Relaxed surfaces of GaNaO2 (Pna21)

Miller indices refer to the conventional cell with roughly a = 5.5 Å, b = 7.2 Å, c = 5.3 Å. A slab's termination, or an adsorbate's site, needn't be the most stable one. Unless it was free, the lattice is the bulk crystal's, which may come from another functional.

A (100) slab (8 Ga, 8 Na and 16 O atoms), relaxed in r2SCAN:
32
Lattice="5.2857 0 0 0 7.1877 0 0 0 24.3346" pbc="T T F"
Na 2.619 4.571 7.384
O 4.884 4.767 7.449
O 4.55 0.68 8.189
Ga 2.785 0.839 8.315
Na 5.246 2.827 8.372
Ga 0.005 6.162 8.442
O 1.869 6.521 8.371
O 2.264 2.523 8.665
O 4.931 5.981 10.291
Ga 2.704 2.77 10.498
O 4.521 2.974 10.644
Na 2.63 6.164 10.586
Na 5.265 0.886 10.963
O 1.868 4.203 11.208
O 2.282 1.136 11.258
Ga 0.046 4.494 11.264
O 4.511 0.609 13.127
Ga 2.689 0.9 13.07
O 4.925 4.73 13.077
Na 2.622 4.48 13.372
Na 5.273 2.57 13.748
O 1.878 6.568 13.691
Ga 0.061 6.364 13.836
O 2.288 2.387 14.044
O 4.907 6.116 15.669
Ga 2.648 2.569 15.892
O 4.512 2.927 15.963
Ga 0.143 4.432 16.019
Na 2.603 6.421 15.963
O 1.907 4.274 16.146
O 2.241 1.173 16.886
Na 5.262 0.977 16.95

A (010) slab (8 Ga, 8 Na and 16 O atoms), relaxed in r2SCAN:
32
Lattice="5.2857 0 0 0 5.5153 0 0 0 27.9484" pbc="T T F"
O 4.896 4.955 7.447
Na 2.625 5.174 7.496
O 1.877 2.953 7.964
Ga 0.139 3.411 8.017
O 4.525 2.498 9.288
Na 5.266 0.434 9.45
Ga 2.689 2.36 9.499
O 2.282 0.57 9.722
O 2.256 3.333 11.013
Ga 2.696 5.124 11.243
Na 5.249 3.107 11.362
O 4.522 5.266 11.522
O 1.88 0.182 12.794
Ga 0.054 0.309 13.069
Na 2.611 2.344 13.072
O 4.909 2.086 13.372
O 4.909 4.844 14.577
Ga 0.054 3.067 14.879
Na 2.611 5.101 14.877
O 1.88 2.94 15.154
O 4.522 2.509 16.426
Na 5.249 0.349 16.586
Ga 2.696 2.366 16.705
O 2.256 0.576 16.935
O 2.282 3.328 18.227
Ga 2.689 5.118 18.45
Na 5.266 3.192 18.499
O 4.525 5.255 18.661
Ga 0.139 0.653 19.931
O 1.877 0.195 19.985
O 4.896 2.198 20.501
Na 2.625 2.417 20.452

A (110) slab (24 Ga, 24 Na and 48 O atoms), relaxed in r2SCAN with the first 34 atoms held:
96
Lattice="9.0599 0 0 0 10.5714 0 0 0 27.9468" pbc="T T F"
Na 0.034 0.025 11.786
Na 0.034 5.311 11.786
O 9.013 3.011 12.162
O 9.013 8.297 12.162
Ga 7.22 2.585 12.312
Ga 7.22 7.871 12.312
O 7.088 0.758 12.58
O 7.088 6.044 12.58
O 2.825 3.401 12.929
Ga 3.118 5.228 12.87
O 2.825 8.687 12.929
Ga 3.118 10.514 12.87
O 1.545 0.758 13.357
Ga 1.252 2.585 13.416
O 1.545 6.044 13.357
Ga 1.252 7.871 13.416
O 6.342 3.401 13.706
O 6.342 8.687 13.706
Ga 6.21 5.228 13.974
Ga 6.21 10.514 13.974
O 4.417 0.369 14.124
O 4.417 5.654 14.124
Na 4.336 2.668 14.5
Na 4.336 7.953 14.5
Na 0.258 0.025 15.09
O 0.643 3.011 15.109
Na 0.258 5.311 15.09
O 0.643 8.297 15.109
O 7.085 0.369 15.553
Na 7.469 2.668 15.572
O 7.085 5.654 15.553
Na 7.469 7.953 15.572
Na 3.392 0.025 16.161
Na 3.392 5.311 16.161
Na 5.68 0.05 7.296
O 5.691 2.658 7.677
O 5.66 8.396 7.828
O 3.645 0.663 8.138
O 3.677 5.961 8.147
Ga 4.065 2.399 8.308
Ga 4.117 7.654 8.313
O 8.601 3.274 8.546
O 8.631 8.547 8.535
Ga 8.697 5.026 8.795
Ga 8.771 10.287 8.814
O 7.257 0.638 8.9
Ga 6.995 2.498 8.96
O 7.231 5.989 8.966
Ga 6.999 7.814 8.979
O 3.044 3.327 9.413
O 3.035 8.587 9.403
Ga 2.893 5.167 9.582
Ga 2.9 10.413 9.599
O 1.102 0.309 9.749
O 1.077 5.553 9.722
Na 1.048 2.584 10.169
Na 1.056 7.812 10.173
O 6.374 2.941 10.646
Na 5.947 5.265 10.726
O 6.383 8.262 10.669
Na 5.967 10.551 10.767
O 3.743 0.367 11.139
O 3.725 5.659 11.142
Na 4.204 2.622 11.408
Na 4.208 7.912 11.407
O 3.334 3.003 16.491
O 3.312 8.237 16.457
Ga 1.544 2.604 16.727
Ga 1.525 7.838 16.723
O 1.363 0.783 16.851
O 1.317 6.011 16.921
O 6.216 3.364 17.245
Ga 6.465 5.188 17.214
O 6.154 8.696 17.273
Ga 6.491 10.527 17.311
O 4.908 6.007 17.691
O 4.909 0.801 17.758
Ga 4.579 7.859 17.818
Ga 4.596 2.65 17.865
O 0.596 8.694 18.025
O 0.712 3.436 18.146
Ga 0.623 10.54 18.371
O 7.858 0.37 18.451
Ga 0.479 5.289 18.453
O 7.672 5.561 18.555
Na 7.791 2.559 18.725
Na 7.707 7.916 18.816
Na 3.282 5.637 19.34
O 4.185 3.387 19.464
O 3.974 8.081 19.483
Na 3.83 10.362 19.551
O 1.65 0.299 19.808
Na 2.095 2.551 19.898
Na 5.835 4.885 19.863
O 1.202 5.962 19.938
Na 1.782 8.202 20.007

A (011) slab (12 Ga, 12 Na and 24 O atoms), relaxed in r2SCAN with the first 16 atoms held:
48
Lattice="5.5153 0 0 0 8.922 0 0 0 26.8606" pbc="T T F"
Na 0.371 0.488 11.668
Na 2.386 4.949 11.668
O 5.296 2.594 12.307
O 2.977 7.055 12.307
Na 3.129 1.965 12.755
Na 5.144 6.426 12.755
O 2.137 3.823 13.694
O 0.621 8.284 13.694
Ga 0.352 3.355 13.88
Ga 2.406 7.816 13.88
O 3.378 0.366 14.433
O 4.895 4.827 14.433
Ga 5.163 0.329 14.935
Ga 3.11 4.79 14.935
O 0.22 2.057 15.192
O 2.538 6.518 15.192
Na 4.827 3.494 7.841
Na 3.446 7.955 7.841
O 3.476 1.395 8.053
O 4.797 5.856 8.053
Na 0.048 0.692 8.738
Na 2.71 5.153 8.738
O 0.853 2.703 9.365
O 1.904 7.164 9.365
Ga 2.628 2.032 9.522
Ga 0.129 6.493 9.522
O 3.546 3.555 10.108
O 4.727 8.016 10.108
Ga 5.305 3.505 10.702
Ga 2.968 7.966 10.702
O 2.451 0.795 10.908
O 0.306 5.256 10.908
Na 2.391 1.862 15.835
Na 0.366 6.323 15.835
O 2.985 3.918 16.562
O 5.288 8.379 16.562
Na 5.257 3.379 17.06
Na 3.016 7.84 17.06
O 2.062 0.816 17.844
O 0.696 5.277 17.844
Ga 0.317 0.286 18.168
Ga 2.441 4.747 18.168
O 4.807 1.742 18.504
O 3.466 6.203 18.504
Ga 3.075 1.942 18.806
Ga 5.198 6.403 18.806
O 2.47 3.456 19.442
O 0.287 7.917 19.442

A (110) slab (24 Ga, 24 Na and 48 O atoms), relaxed in r2SCAN:
96
Lattice="5.2857 0 0 0 18.1198 0 0 0 28.429" pbc="T T F"
Na 5.191 14.604 7.474
O 2.145 15.063 7.545
Na 2.586 12.884 7.825
O 4.877 12.361 7.914
Na 0.05 9.856 8.285
Na 0.024 17.922 8.285
O 2.245 17.964 8.724
Ga 2.612 16.095 8.914
O 2.211 9.161 8.973
O 4.469 16.111 9.241
O 4.57 7.199 9.302
O 1.967 2.825 9.516
Ga 2.842 7.59 9.452
Ga 5.274 12.262 9.654
O 4.557 1.494 9.789
Ga 0.239 2.973 9.832
O 1.834 11.972 9.842
Ga 2.705 1.135 9.876
Ga 2.699 10.465 10.289
O 4.518 10.655 10.307
O 1.948 6.394 10.451
O 1.83 15.563 10.528
Ga 0.113 6.273 10.643
O 4.996 4.437 10.734
Ga 0.016 15.331 10.674
O 4.866 13.553 10.914
Na 2.716 4.334 11.044
Na 2.57 13.558 11.272
Na 5.274 0.192 11.646
O 2.278 0.751 11.642
Na 0.002 9.35 11.898
O 2.3 9.641 11.927
O 4.925 7.049 12.255
O 4.84 16.204 12.267
Na 2.587 16.611 12.314
Na 2.651 7.486 12.433
Na 0.008 3.439 12.877
Na 5.223 12.437 12.857
Ga 2.717 1.544 13.247
O 2.291 3.363 13.153
O 2.255 12.33 13.272
O 4.545 1.423 13.516
Ga 2.699 10.568 13.499
O 4.527 10.42 13.808
Ga 0.011 15.536 13.918
O 1.88 6.182 14.04
Ga 0.064 6.484 13.972
O 1.837 15.232 13.99
O 4.523 4.903 14.389
O 4.48 13.973 14.439
Ga 2.707 4.601 14.457
Ga 2.654 13.669 14.511
O 1.885 0.665 14.621
Ga 0.057 0.517 14.93
O 1.902 9.663 14.913
Ga 0.074 9.541 15.182
O 4.898 16.875 15.158
O 4.934 7.722 15.276
Na 2.651 7.646 15.552
Na 2.58 16.768 15.572
Na 0.009 3.599 15.996
Na 5.23 12.594 16.115
O 2.282 4.036 16.174
O 2.197 13.001 16.162
O 4.943 1.444 16.502
Na 2.644 1.735 16.531
O 4.921 10.334 16.787
Na 2.631 10.893 16.783
Na 5.213 15.647 17.157
Na 0.073 6.751 17.385
O 2.223 15.652 17.515
O 2.353 6.648 17.695
Ga 2.756 4.812 17.786
Ga 2.659 13.874 17.755
O 4.473 13.642 17.901
O 4.591 4.691 17.979
O 1.875 0.43 18.122
Ga 0.057 0.62 18.14
Ga 2.882 8.112 18.597
O 1.914 9.591 18.64
Ga 0.062 9.95 18.553
O 4.476 17.233 18.587
Ga 2.631 16.943 18.775
O 4.61 8.26 18.913
Ga 0.199 3.495 18.977
O 1.927 3.886 19.127
O 1.826 13.093 19.188
O 4.854 1.924 19.456
Ga 5.255 13.11 19.515
O 4.888 11.241 19.705
Na 2.693 1.229 20.144
Na 2.667 11.283 20.144
O 2.234 16.844 20.515
Na 5.229 16.321 20.604
O 4.788 14.141 20.884
Na 2.548 14.601 20.955
